Relaxed surfaces of Hf3As4Si2 (Pmmn)

Miller indices refer to the conventional cell with roughly a = 3.6 Å, b = 10.9 Å, c = 8.2 Å. A slab's termination, or an adsorbate's site, needn't be the most stable one. Unless it was free, the lattice is the bulk crystal's, which may come from another functional.

A (001) slab (16 As, 12 Hf and 8 Si atoms), relaxed in r2SCAN:
36
Lattice="3.6191 0 0 0 10.8804 0 0 0 29.5225" pbc="T T F"
As 0.905 0.913 7.581
As 0.905 4.528 7.581
As 0.905 8.16 7.583
Hf 2.714 2.72 8.507
Hf 2.714 6.344 8.502
Hf 2.714 9.977 8.502
Si 2.714 0.829 10.676
As 0.905 2.72 10.683
Si 2.714 4.611 10.676
Si 0.905 6.274 10.671
As 2.714 8.16 10.687
Si 0.905 10.046 10.671
Hf 0.905 0.904 12.822
Hf 0.905 4.536 12.822
Hf 0.905 8.16 12.821
As 2.714 2.72 13.833
As 2.714 6.347 13.813
As 2.714 9.974 13.813
As 0.905 0.906 15.71
As 0.905 4.534 15.71
As 0.905 8.16 15.689
Hf 2.714 2.72 16.702
Hf 2.714 6.344 16.701
Hf 2.714 9.976 16.701
As 0.905 2.72 18.836
Si 0.905 6.269 18.847
As 2.714 8.16 18.839
Si 0.905 10.052 18.847
Si 2.714 0.834 18.851
Si 2.714 4.606 18.851
Hf 0.905 0.904 21.021
Hf 0.905 4.537 21.021
Hf 0.905 8.16 21.015
As 2.714 2.72 21.94
As 2.714 6.353 21.941
As 2.714 9.968 21.941
